Relaxed structures from a DFT study of these cases:
- bis(ethylcyclopentadienyl)ruthenium adsorbed on a full inhibitor layer of benzotriazole (bound by benzotriazole → C6H5N3*; 1.9 per nm²) on bare Ru(0001)
- the reaction Ru(EtCp)2 → C14H17Ru* + H* (by C-H scission; Ru(EtCp)2 = bis(ethylcyclopentadienyl)ruthenium) at a full inhibitor layer of benzotriazole (bound by benzotriazole → C6H5N3*; 1.9 per nm²) on bare Ru(0001)
- bis(ethylcyclopentadienyl)ruthenium adsorbed on a full inhibitor layer of benzotriazole (bound by benzotriazole → C6H5N3*; 1.9 per nm²), less one molecule per cell, on bare Ru(0001)
- the reaction Ru(EtCp)2 → C14H17Ru* + H* (by C-H scission; Ru(EtCp)2 = bis(ethylcyclopentadienyl)ruthenium) at a full inhibitor layer of benzotriazole (bound by benzotriazole → C6H5N3*; 1.9 per nm²), less one molecule per cell, on bare Ru(0001)

They can include metastable forms and reference structures, such as a clean host or a free molecule. Learned potentials proposed many of the starting structures, and made any amorphous part.

A slab (C32H33N9Ru101), relaxed in r2SCAN+rVV10 with the first 50 atoms held:
175
Lattice="13.485 0 0 -6.7425 11.6784 0 0 0 27.5" pbc="T T F"
Ru 0 1.557 6
Ru 2.697 1.557 6
Ru 5.394 1.557 6
Ru 8.091 1.557 6
Ru 10.788 1.557 6
Ru -1.349 3.893 6
Ru 1.348 3.893 6
Ru 4.045 3.893 6
Ru 6.742 3.893 6
Ru 9.439 3.893 6
Ru -2.697 6.229 6
Ru 0 6.229 6
Ru 2.697 6.229 6
Ru 5.394 6.229 6
Ru 8.091 6.229 6
Ru -4.046 8.564 6
Ru -1.349 8.564 6
Ru 1.348 8.564 6
Ru 4.045 8.564 6
Ru 6.742 8.564 6
Ru -5.394 10.9 6
Ru -2.697 10.9 6
Ru 0 10.9 6
Ru 2.697 10.9 6
Ru 5.394 10.9 6
Ru 1.348 0.779 8.126
Ru 4.045 0.779 8.126
Ru 6.742 0.779 8.126
Ru 9.439 0.779 8.126
Ru 12.136 0.779 8.126
Ru 0 3.114 8.126
Ru 2.697 3.114 8.126
Ru 5.394 3.114 8.126
Ru 8.091 3.114 8.126
Ru 10.788 3.114 8.126
Ru -1.349 5.45 8.126
Ru 1.348 5.45 8.126
Ru 4.045 5.45 8.126
Ru 6.742 5.45 8.126
Ru 9.439 5.45 8.126
Ru -2.697 7.786 8.126
Ru 0 7.786 8.126
Ru 2.697 7.786 8.126
Ru 5.394 7.786 8.126
Ru 8.091 7.786 8.126
Ru -4.046 10.121 8.126
Ru -1.349 10.121 8.126
Ru 1.348 10.121 8.126
Ru 4.045 10.121 8.126
Ru 6.742 10.121 8.126
Ru 5.406 1.56 10.21
Ru 10.788 1.552 10.237
Ru -1.318 3.898 10.219
Ru 4.058 3.885 10.236
Ru 9.446 3.867 10.239
Ru -2.665 6.23 10.24
Ru 2.699 6.227 10.235
Ru 8.08 6.251 10.207
Ru 1.348 8.54 10.224
Ru -1.356 8.56 10.25
Ru 4.079 8.577 10.209
Ru 2.738 10.915 10.225
Ru 2.702 1.548 10.259
Ru 0.017 1.57 10.256
Ru 8.058 1.562 10.31
Ru 1.341 3.887 10.254
Ru 6.743 3.885 10.261
Ru 0.003 6.225 10.279
Ru 5.403 6.258 10.26
Ru -4.04 8.58 10.264
Ru 6.739 8.561 10.259
Ru -5.382 10.903 10.254
Ru -2.692 10.899 10.275
Ru -0.03 10.941 10.257
Ru 5.403 10.883 10.263
Ru 9.424 5.475 12.242
Ru 1.356 10.138 12.199
Ru 3.987 0.739 12.334
Ru 1.316 0.768 12.309
Ru 9.467 0.762 12.314
Ru 12.182 0.752 12.278
Ru 2.638 3.111 12.314
Ru 10.786 3.054 12.298
Ru 4.066 5.412 12.279
Ru 1.384 5.459 12.297
Ru 6.794 5.496 12.318
Ru 2.672 7.741 12.288
Ru -2.683 7.753 12.333
Ru 8.072 7.827 12.304
Ru -4.06 10.113 12.304
Ru 6.801 10.134 12.303
Ru 0.041 3.08 12.354
Ru 8.141 3.137 12.421
Ru 5.36 3.24 12.416
Ru 0.039 7.818 12.354
Ru 5.397 7.81 12.389
Ru -1.348 10.095 12.402
Ru 6.781 0.728 12.538
Ru -1.336 5.559 12.456
Ru 4.048 10.241 12.476
N 5.263 1.672 13.575
N -1.301 3.926 13.572
N 3.956 8.624 13.6
N 4.491 4.331 14.011
N 3.016 11.242 14.038
N -2.388 6.475 14.066
C 9.952 5.65 14.281
C 8.632 6.238 14.26
N 2.871 8.222 14.345
C 1.754 9.095 14.332
C 1.793 10.531 14.263
N 4.259 1.324 14.415
N 11.179 3.429 14.361
C 10.022 4.203 14.375
C 0.558 11.337 14.438
C 3.317 3.69 14.478
C 7.418 5.471 14.461
H 8.595 7.32 14.456
C 0.47 8.384 14.464
C 3.237 2.265 14.65
C 8.809 3.424 14.587
C 7.555 4.047 14.628
C -0.722 9.186 14.59
C -0.694 10.591 14.567
H 5.037 4.768 14.749
H 2.4 5.585 14.917
H -1.852 6.692 14.905
H -1.635 8.715 14.931
H 3.533 11.535 14.864
H 8.948 2.418 14.964
H 6.713 3.472 14.991
C 2.257 4.506 14.981
H 6.604 5.984 14.965
H 0.519 7.439 15.001
H 7.166 10.379 15.029
H -1.545 11.13 14.961
H 7.411 0.522 15.1
C 2.047 1.741 15.229
H 1.981 0.666 15.356
H 5.494 7.719 15.356
H -3.646 10.385 15.422
C 1.147 3.955 15.587
C 7.72 9.673 15.639
C 1.035 2.562 15.68
C -4.348 9.679 15.847
H 0.348 4.593 15.943
H 0.13 2.119 16.077
C 5.711 8.172 16.334
C 7.15 8.574 16.362
H 5.085 9.07 16.354
H 5.36 11.456 16.533
C -4.033 8.585 16.71
C 8.232 7.906 17.027
H -3.049 8.324 17.073
H 10.499 0.162 17.203
C 11.575 0.204 17.392
H 5.837 6.268 17.375
H 4.23 6.997 17.378
C 5.297 7.217 17.443
H 11.85 1.258 17.462
H 8.143 7.035 17.658
Ru -5.372 9.944 17.764
H 0.786 1.13 17.893
H 5.505 7.642 18.428
C 0.926 0.265 18.521
H 4.772 10.111 18.624
C 5.179 11.126 18.671
H 3.133 0.307 18.89
C 6.647 11.038 18.956
C -4.565 11.51 19.054
H 4.681 11.612 19.52
C 7.286 10.047 19.769
C -4.801 10.336 19.831
H 6.789 9.217 20.25
H -4.056 9.763 20.361

A slab (C32H33N9Ru101), relaxed in r2SCAN+rVV10 with the first 50 atoms held:
175
Lattice="13.485 0 0 -6.7425 11.6784 0 0 0 27.5" pbc="T T F"
Ru 0 1.557 6
Ru 2.697 1.557 6
Ru 5.394 1.557 6
Ru 8.091 1.557 6
Ru 10.788 1.557 6
Ru -1.349 3.893 6
Ru 1.348 3.893 6
Ru 4.045 3.893 6
Ru 6.742 3.893 6
Ru 9.439 3.893 6
Ru -2.697 6.229 6
Ru 0 6.229 6
Ru 2.697 6.229 6
Ru 5.394 6.229 6
Ru 8.091 6.229 6
Ru -4.046 8.564 6
Ru -1.349 8.564 6
Ru 1.348 8.564 6
Ru 4.045 8.564 6
Ru 6.742 8.564 6
Ru -5.394 10.9 6
Ru -2.697 10.9 6
Ru 0 10.9 6
Ru 2.697 10.9 6
Ru 5.394 10.9 6
Ru 1.348 0.779 8.126
Ru 4.045 0.779 8.126
Ru 6.742 0.779 8.126
Ru 9.439 0.779 8.126
Ru 12.136 0.779 8.126
Ru 0 3.114 8.126
Ru 2.697 3.114 8.126
Ru 5.394 3.114 8.126
Ru 8.091 3.114 8.126
Ru 10.788 3.114 8.126
Ru -1.349 5.45 8.126
Ru 1.348 5.45 8.126
Ru 4.045 5.45 8.126
Ru 6.742 5.45 8.126
Ru 9.439 5.45 8.126
Ru -2.697 7.786 8.126
Ru 0 7.786 8.126
Ru 2.697 7.786 8.126
Ru 5.394 7.786 8.126
Ru 8.091 7.786 8.126
Ru -4.046 10.121 8.126
Ru -1.349 10.121 8.126
Ru 1.348 10.121 8.126
Ru 4.045 10.121 8.126
Ru 6.742 10.121 8.126
Ru 2.689 1.526 10.227
Ru 10.794 1.546 10.235
Ru 5.413 1.563 10.205
Ru -1.33 3.907 10.23
Ru 1.308 3.904 10.247
Ru 4.079 3.902 10.214
Ru 9.442 3.867 10.236
Ru -2.675 6.239 10.239
Ru 2.69 6.22 10.246
Ru 8.078 6.255 10.208
Ru 1.348 8.536 10.227
Ru -1.354 8.562 10.249
Ru 4.079 8.579 10.212
Ru 2.734 10.912 10.22
Ru 0.007 1.585 10.276
Ru 8.059 1.561 10.306
Ru 6.742 3.888 10.262
Ru 0.006 6.218 10.272
Ru 5.409 6.267 10.264
Ru -4.047 8.58 10.261
Ru 6.736 8.567 10.262
Ru -5.383 10.913 10.255
Ru -2.69 10.888 10.265
Ru -0.027 10.938 10.254
Ru 5.408 10.89 10.267
Ru 2.704 3.122 12.21
Ru 9.41 5.476 12.246
Ru 1.355 10.131 12.199
Ru 4.013 0.733 12.298
Ru 9.463 0.749 12.311
Ru 12.172 0.743 12.29
Ru 10.73 3.032 12.285
Ru 4.076 5.424 12.275
Ru 6.78 5.502 12.329
Ru 2.671 7.74 12.295
Ru -2.699 7.778 12.328
Ru 8.071 7.834 12.304
Ru -4.041 10.106 12.3
Ru 6.799 10.146 12.307
Ru 1.343 0.794 12.392
Ru 8.127 3.141 12.392
Ru 5.369 3.243 12.416
Ru 1.438 5.438 12.373
Ru -1.385 5.596 12.437
Ru 0.043 7.81 12.353
Ru 5.396 7.818 12.382
Ru -1.34 10.091 12.402
Ru 6.789 0.724 12.538
Ru 4.051 10.24 12.477
Ru 0.046 3.118 12.585
N -1.51 3.962 13.471
N 5.267 1.67 13.572
N 3.956 8.625 13.606
N 4.415 4.29 14.007
N 3.016 11.24 14.038
N -2.438 6.517 14.073
N 4.198 1.304 14.345
C 3.099 2.194 14.335
C 3.187 3.625 14.26
C 9.883 5.717 14.294
C 8.57 6.328 14.257
N 2.868 8.225 14.349
C 1.751 9.097 14.334
C 1.792 10.532 14.262
N 11.057 3.486 14.367
C 9.912 4.276 14.398
C 2.004 4.47 14.437
H 8.55 7.414 14.443
C 0.561 11.343 14.441
C 1.803 1.513 14.47
C 7.35 5.582 14.495
C 0.466 8.389 14.462
C 0.644 2.366 14.645
C 8.692 3.513 14.593
C -0.724 9.196 14.587
C -0.692 10.601 14.57
C 0.766 3.782 14.672
C 7.454 4.165 14.661
H 4.886 4.669 14.824
H 7.032 10.438 14.789
H 2.169 5.433 14.924
H 6.521 6.116 14.947
H -1.903 6.732 14.912
H -1.638 8.727 14.925
H 3.524 11.545 14.865
H 1.825 0.592 15.049
H 8.81 2.501 14.962
H 6.602 3.599 15.01
H 0.51 7.443 14.998
H -3.755 10.43 15.04
H -1.545 11.14 14.965
H 7.419 0.526 15.103
H -0.249 1.925 15.075
H -0.034 4.354 15.122
C 7.61 9.8 15.454
H 5.35 7.836 15.578
C -4.449 9.805 15.59
H 12.014 0.064 16.262
C 7.061 8.825 16.346
H 5.008 9.357 16.329
C 5.616 8.454 16.446
C -4.109 8.833 16.581
H -3.113 8.595 16.922
H 10.472 0.578 16.99
H 11.847 1.672 16.973
C 8.164 8.233 17.046
C 11.56 0.624 17.086
H 0.789 1.547 17.195
Ru -5.367 10.37 17.488
C 5.242 7.726 17.728
H 5.752 6.762 17.8
H 4.169 7.534 17.759
H 8.093 7.455 17.791
C 0.986 0.793 17.941
H 3.214 0.879 18.134
C 12.004 0.054 18.428
C 2.276 0.44 18.441
H 5.518 8.312 18.608
H 4.845 10.73 18.563
C 6.747 11.664 18.6
H 11.582 0.668 19.234
C -4.64 11.095 19.419
C -6.036 10.815 19.516
H -3.856 10.623 19.991
H 6.991 10.094 20.177

A slab (C18H15N9Ru100), relaxed in r2SCAN+rVV10 with the first 50 atoms held:
142
Lattice="13.485 0 0 -6.7425 11.6784 0 0 0 25" pbc="T T F"
Ru 0 1.557 6
Ru 2.697 1.557 6
Ru 5.394 1.557 6
Ru 8.091 1.557 6
Ru 10.788 1.557 6
Ru -1.349 3.893 6
Ru 1.348 3.893 6
Ru 4.045 3.893 6
Ru 6.742 3.893 6
Ru 9.439 3.893 6
Ru -2.697 6.229 6
Ru 0 6.229 6
Ru 2.697 6.229 6
Ru 5.394 6.229 6
Ru 8.091 6.229 6
Ru -4.046 8.564 6
Ru -1.349 8.564 6
Ru 1.348 8.564 6
Ru 4.045 8.564 6
Ru 6.742 8.564 6
Ru -5.394 10.9 6
Ru -2.697 10.9 6
Ru 0 10.9 6
Ru 2.697 10.9 6
Ru 5.394 10.9 6
Ru 1.348 0.779 8.126
Ru 4.045 0.779 8.126
Ru 6.742 0.779 8.126
Ru 9.439 0.779 8.126
Ru 12.136 0.779 8.126
Ru 0 3.114 8.126
Ru 2.697 3.114 8.126
Ru 5.394 3.114 8.126
Ru 8.091 3.114 8.126
Ru 10.788 3.114 8.126
Ru -1.349 5.45 8.126
Ru 1.348 5.45 8.126
Ru 4.045 5.45 8.126
Ru 6.742 5.45 8.126
Ru 9.439 5.45 8.126
Ru -2.697 7.786 8.126
Ru 0 7.786 8.126
Ru 2.697 7.786 8.126
Ru 5.394 7.786 8.126
Ru 8.091 7.786 8.126
Ru -4.046 10.121 8.126
Ru -1.349 10.121 8.126
Ru 1.348 10.121 8.126
Ru 4.045 10.121 8.126
Ru 6.742 10.121 8.126
Ru 2.689 1.527 10.228
Ru 10.794 1.548 10.235
Ru 5.414 1.564 10.204
Ru -1.329 3.906 10.231
Ru 1.306 3.903 10.247
Ru 4.077 3.901 10.214
Ru 9.442 3.868 10.236
Ru -2.675 6.24 10.239
Ru 2.691 6.22 10.245
Ru 8.078 6.254 10.207
Ru 1.348 8.535 10.226
Ru -1.355 8.562 10.249
Ru 4.08 8.579 10.213
Ru 2.734 10.912 10.22
Ru 0.007 1.585 10.276
Ru 8.06 1.562 10.305
Ru 6.741 3.889 10.262
Ru 0.005 6.217 10.273
Ru 5.408 6.267 10.265
Ru -4.046 8.583 10.264
Ru 6.737 8.567 10.265
Ru -5.384 10.911 10.254
Ru -2.688 10.89 10.259
Ru -0.025 10.937 10.253
Ru 5.406 10.892 10.261
Ru 2.699 3.122 12.213
Ru 9.409 5.479 12.245
Ru 1.357 10.13 12.199
Ru 4.015 0.731 12.294
Ru 9.465 0.749 12.31
Ru 12.174 0.741 12.287
Ru 10.731 3.035 12.285
Ru 4.072 5.421 12.278
Ru 6.78 5.505 12.33
Ru 2.676 7.741 12.294
Ru -2.699 7.784 12.331
Ru 8.073 7.848 12.315
Ru -4.046 10.109 12.297
Ru 6.804 10.148 12.304
Ru 1.342 0.782 12.394
Ru 8.126 3.144 12.388
Ru 5.369 3.244 12.415
Ru 1.431 5.443 12.365
Ru -1.385 5.596 12.439
Ru 0.044 7.809 12.353
Ru 5.398 7.82 12.386
Ru -1.341 10.092 12.398
Ru 6.793 0.722 12.533
Ru 4.053 10.237 12.475
Ru 0.045 3.112 12.6
N -1.513 3.963 13.477
N 5.279 1.667 13.566
N 3.966 8.625 13.616
N 4.406 4.279 14.009
N 3.02 11.24 14.038
N -2.438 6.518 14.073
N 4.219 1.29 14.341
C 3.112 2.164 14.333
C 3.187 3.599 14.263
C 9.879 5.724 14.294
C 8.568 6.343 14.264
N 2.875 8.223 14.346
C 1.758 9.094 14.332
C 1.796 10.53 14.261
N 11.045 3.49 14.366
C 9.903 4.283 14.395
C 1.994 4.42 14.437
C 0.563 11.337 14.438
C 1.824 1.473 14.48
C 7.344 5.601 14.496
H 8.552 7.431 14.451
C 0.474 8.384 14.462
C 8.68 3.525 14.589
C -0.716 9.189 14.585
C -0.688 10.594 14.566
C 0.655 2.305 14.662
C 0.761 3.724 14.679
C 7.445 4.184 14.658
H 4.875 4.658 14.828
H 2.145 5.4 14.893
H 6.511 6.138 14.94
H -1.894 6.721 14.91
H -1.628 8.721 14.929
H 3.533 11.533 14.866
H 1.863 0.521 15.004
H 8.793 2.514 14.962
H 6.593 3.619 15.007
H 0.52 7.44 15
H -1.547 11.128 14.953
H 7.419 0.522 15.098
H -0.229 1.857 15.103
H -0.035 4.288 15.144

A slab (C32H33N9Ru101), relaxed in r2SCAN+rVV10 with the first 50 atoms held:
175
Lattice="13.485 0 0 -6.7425 11.6784 0 0 0 27.5" pbc="T T F"
Ru 0 1.557 6
Ru 2.697 1.557 6
Ru 5.394 1.557 6
Ru 8.091 1.557 6
Ru 10.788 1.557 6
Ru -1.349 3.893 6
Ru 1.348 3.893 6
Ru 4.045 3.893 6
Ru 6.742 3.893 6
Ru 9.439 3.893 6
Ru -2.697 6.229 6
Ru 0 6.229 6
Ru 2.697 6.229 6
Ru 5.394 6.229 6
Ru 8.091 6.229 6
Ru -4.046 8.564 6
Ru -1.349 8.564 6
Ru 1.348 8.564 6
Ru 4.045 8.564 6
Ru 6.742 8.564 6
Ru -5.394 10.9 6
Ru -2.697 10.9 6
Ru 0 10.9 6
Ru 2.697 10.9 6
Ru 5.394 10.9 6
Ru 1.348 0.779 8.126
Ru 4.045 0.779 8.126
Ru 6.742 0.779 8.126
Ru 9.439 0.779 8.126
Ru 12.136 0.779 8.126
Ru 0 3.114 8.126
Ru 2.697 3.114 8.126
Ru 5.394 3.114 8.126
Ru 8.091 3.114 8.126
Ru 10.788 3.114 8.126
Ru -1.349 5.45 8.126
Ru 1.348 5.45 8.126
Ru 4.045 5.45 8.126
Ru 6.742 5.45 8.126
Ru 9.439 5.45 8.126
Ru -2.697 7.786 8.126
Ru 0 7.786 8.126
Ru 2.697 7.786 8.126
Ru 5.394 7.786 8.126
Ru 8.091 7.786 8.126
Ru -4.046 10.121 8.126
Ru -1.349 10.121 8.126
Ru 1.348 10.121 8.126
Ru 4.045 10.121 8.126
Ru 6.742 10.121 8.126
Ru 0.02 1.564 10.24
Ru 5.403 1.558 10.21
Ru 10.782 1.554 10.233
Ru -1.313 3.895 10.217
Ru 1.349 3.894 10.249
Ru 4.06 3.885 10.235
Ru 9.447 3.867 10.237
Ru -2.658 6.228 10.239
Ru 2.699 6.228 10.232
Ru 8.086 6.25 10.217
Ru 1.347 8.538 10.219
Ru 4.078 8.581 10.207
Ru 2.735 10.912 10.223
Ru 5.389 10.898 10.244
Ru 2.706 1.549 10.262
Ru 8.05 1.562 10.308
Ru 6.751 3.886 10.254
Ru 0.008 6.222 10.279
Ru 5.409 6.255 10.251
Ru -4.034 8.573 10.269
Ru -1.355 8.557 10.252
Ru 6.735 8.577 10.267
Ru -5.391 10.901 10.257
Ru -2.688 10.898 10.296
Ru -0.035 10.939 10.26
Ru 9.438 5.458 12.237
Ru 1.351 10.134 12.199
Ru 1.328 0.805 12.292
Ru 3.986 0.754 12.337
Ru 9.448 0.761 12.304
Ru 12.176 0.782 12.279
Ru 10.805 3.043 12.293
Ru 0.063 3.06 12.337
Ru 2.652 3.117 12.323
Ru 4.093 5.429 12.263
Ru 1.394 5.46 12.302
Ru 6.811 5.479 12.304
Ru -2.67 7.72 12.34
Ru 2.671 7.744 12.292
Ru 0.032 7.817 12.346
Ru 8.061 7.806 12.295
Ru -4.041 10.113 12.316
Ru 8.151 3.124 12.437
Ru 5.372 3.244 12.404
Ru -1.318 5.536 12.448
Ru 5.364 7.813 12.351
Ru -1.344 10.093 12.405
Ru 6.843 10.111 12.413
Ru 4.015 10.232 12.518
Ru 6.76 0.733 12.554
H 5.562 10.94 13.371
N 5.218 1.699 13.591
N -1.235 3.896 13.571
N 3.916 8.609 13.652
N 4.583 4.386 13.987
N 2.94 11.257 14.033
N -2.347 6.405 14.075
C 10.019 5.538 14.274
C 8.705 6.105 14.268
C 1.689 9.109 14.332
C 7.609 9.528 14.273
C 1.723 10.547 14.271
N 4.177 1.412 14.417
N 11.271 3.35 14.358
C 10.101 4.092 14.372
C 7.483 5.348 14.439
N 2.801 8.226 14.353
C 3.374 3.836 14.454
H 8.693 7.172 14.462
C 0.405 8.397 14.457
C 0.492 11.355 14.454
C 3.194 2.421 14.615
C 8.889 3.31 14.582
C 7.625 3.918 14.605
C -0.789 9.202 14.589
C -0.759 10.607 14.58
H 5.142 4.824 14.711
H -4.116 10.902 14.695
H 3.432 11.613 14.849
H 2.624 5.809 14.903
H -1.794 6.594 14.91
H 6.21 7.899 14.928
H -1.701 8.725 14.924
H 9.031 2.303 14.955
H 6.787 3.344 14.98
C 2.388 4.747 14.953
H 6.689 5.851 14.985
H 0.455 7.454 14.999
C -4.73 10.058 14.999
H -1.617 11.142 14.968
H 7.347 0.532 15.127
C 7.095 8.482 15.146
C 1.955 2.005 15.186
H 1.773 0.943 15.314
H 12.198 0.938 15.622
C 1.018 2.911 15.643
C 1.24 4.289 15.56
H 0.501 4.987 15.933
H 0.08 2.555 16.041
H 4.125 10.292 16.092
C -4.511 9.299 16.19
C 7.95 8.303 16.292
Ru 6.989 10.226 16.342
C 12.365 0.258 16.45
H 4.661 7.702 16.728
C 4.907 10.723 16.699
H 8.311 6.312 16.922
H -3.714 9.465 16.9
C 7.85 7.224 17.324
H 3.185 8.464 17.284
C -0.134 0.397 17.476
H 6.795 6.976 17.479
H 0.572 1.203 17.59
C 4.097 7.971 17.624
C 5.437 10.108 17.876
H 3.805 7.054 18.138
C 6.502 10.946 18.341
H -3.892 7.689 18.531
C 4.913 8.875 18.542
C 8.515 7.569 18.651
H 5.747 8.321 18.981
H 8.121 8.503 19.054
H 7.105 10.765 19.218
H 8.351 6.778 19.384
H 4.287 9.185 19.389

A slab (C26H28N6Ru101), relaxed in r2SCAN+rVV10 with the first 50 atoms held:
161
Lattice="13.485 0 0 -6.7425 11.6784 0 0 0 27.5" pbc="T T F"
Ru 0 1.557 6
Ru 2.697 1.557 6
Ru 5.394 1.557 6
Ru 8.091 1.557 6
Ru 10.788 1.557 6
Ru -1.349 3.893 6
Ru 1.348 3.893 6
Ru 4.045 3.893 6
Ru 6.742 3.893 6
Ru 9.439 3.893 6
Ru -2.697 6.229 6
Ru 0 6.229 6
Ru 2.697 6.229 6
Ru 5.394 6.229 6
Ru 8.091 6.229 6
Ru -4.046 8.564 6
Ru -1.349 8.564 6
Ru 1.348 8.564 6
Ru 4.045 8.564 6
Ru 6.742 8.564 6
Ru -5.394 10.9 6
Ru -2.697 10.9 6
Ru 0 10.9 6
Ru 2.697 10.9 6
Ru 5.394 10.9 6
Ru 1.348 0.779 8.126
Ru 4.045 0.779 8.126
Ru 6.742 0.779 8.126
Ru 9.439 0.779 8.126
Ru 12.136 0.779 8.126
Ru 0 3.114 8.126
Ru 2.697 3.114 8.126
Ru 5.394 3.114 8.126
Ru 8.091 3.114 8.126
Ru 10.788 3.114 8.126
Ru -1.349 5.45 8.126
Ru 1.348 5.45 8.126
Ru 4.045 5.45 8.126
Ru 6.742 5.45 8.126
Ru 9.439 5.45 8.126
Ru -2.697 7.786 8.126
Ru 0 7.786 8.126
Ru 2.697 7.786 8.126
Ru 5.394 7.786 8.126
Ru 8.091 7.786 8.126
Ru -4.046 10.121 8.126
Ru -1.349 10.121 8.126
Ru 1.348 10.121 8.126
Ru 4.045 10.121 8.126
Ru 6.742 10.121 8.126
Ru 0.014 1.577 10.236
Ru 2.702 1.564 10.241
Ru 5.395 1.557 10.218
Ru 10.788 1.566 10.249
Ru -1.331 3.898 10.224
Ru 6.731 3.895 10.249
Ru -2.682 6.222 10.238
Ru 2.705 6.219 10.246
Ru 8.081 6.245 10.236
Ru 1.349 8.529 10.215
Ru -1.36 8.572 10.246
Ru 4.07 8.571 10.205
Ru -5.381 10.904 10.242
Ru -0.031 10.923 10.228
Ru 2.744 10.921 10.22
Ru 8.08 1.565 10.257
Ru 1.359 3.86 10.278
Ru 4.04 3.871 10.252
Ru 9.446 3.884 10.258
Ru -0.009 6.226 10.269
Ru 5.411 6.252 10.283
Ru -4.053 8.561 10.258
Ru 6.731 8.564 10.278
Ru -2.697 10.903 10.269
Ru 5.393 10.884 10.265
Ru 1.365 10.132 12.189
Ru 1.322 0.791 12.278
Ru 4.035 0.759 12.323
Ru 9.471 0.798 12.311
Ru 12.18 0.772 12.264
Ru 8.063 3.101 12.293
Ru 10.738 3.068 12.334
Ru 4.055 5.441 12.305
Ru 9.371 5.439 12.303
Ru 1.359 5.47 12.283
Ru 6.76 5.469 12.316
Ru -2.695 7.746 12.308
Ru 2.659 7.745 12.293
Ru 0.024 7.836 12.332
Ru 8.033 7.777 12.301
Ru -4.034 10.135 12.315
Ru 6.801 10.161 12.307
Ru 6.791 0.757 12.372
Ru 5.38 3.046 12.354
Ru -0.002 3.086 12.372
Ru -1.371 5.559 12.438
Ru 5.385 7.79 12.401
Ru -1.337 10.15 12.393
Ru 2.624 3.128 12.53
Ru 4.041 10.244 12.466
N -1.348 3.942 13.579
N 3.916 8.645 13.623
N -2.337 6.54 14.037
N 3.043 11.292 14.018
C 3.885 4.158 14.115
H 4.208 5.264 14.183
C 1.797 10.632 14.245
H 1.481 5.688 14.316
N 2.796 8.286 14.337
C 1.702 9.199 14.308
C 10.024 5.725 14.368
H 8.679 7.417 14.437
C 0.383 8.542 14.418
H -4.065 9.309 14.446
H 6.848 10.237 14.362
C 0.595 11.489 14.362
Ru 2.553 0.8 14.527
C 4.865 3.117 14.457
N 11.212 3.486 14.453
C 8.728 6.323 14.517
C -0.781 9.41 14.536
C -0.68 10.819 14.517
C 2.585 3.833 14.665
C 10.13 4.318 14.723
H -1.756 6.793 14.835
H 3.549 11.604 14.842
H 7.483 0.747 14.905
H 5.826 3.429 14.855
H -1.693 8.973 14.926
C -5.777 10.722 14.857
H -1.514 11.409 14.872
H 0.384 7.625 15.006
C -4.452 10.188 14.964
H 12.595 1.136 15.1
C 1.591 4.877 15.082
C 7.655 5.657 15.149
H 0.603 4.425 15.2
C 4.103 2.126 15.276
H 6.734 6.199 15.334
C 9.059 3.71 15.414
C 2.772 2.657 15.51
H 9.205 2.684 15.735
C 7.872 4.379 15.659
C 0.8 0.08 15.819
C -3.793 10.876 16.025
C -0.464 0.831 16.066
H 4.646 1.593 16.053
H 7.099 3.89 16.24
H 2.95 6.153 16.196
H 5.014 10.756 16.314
C 2.029 5.594 16.363
H -2.805 10.663 16.404
H 2.25 2.633 16.46
C 2.023 0.13 16.565
H -0.246 1.76 16.601
H 1.268 6.303 16.695
C 11.998 0.002 16.847
H 11.075 0.57 16.996
H 2.193 4.873 17.167
H 2.21 0.77 17.415
H 5.638 11.4 17.831
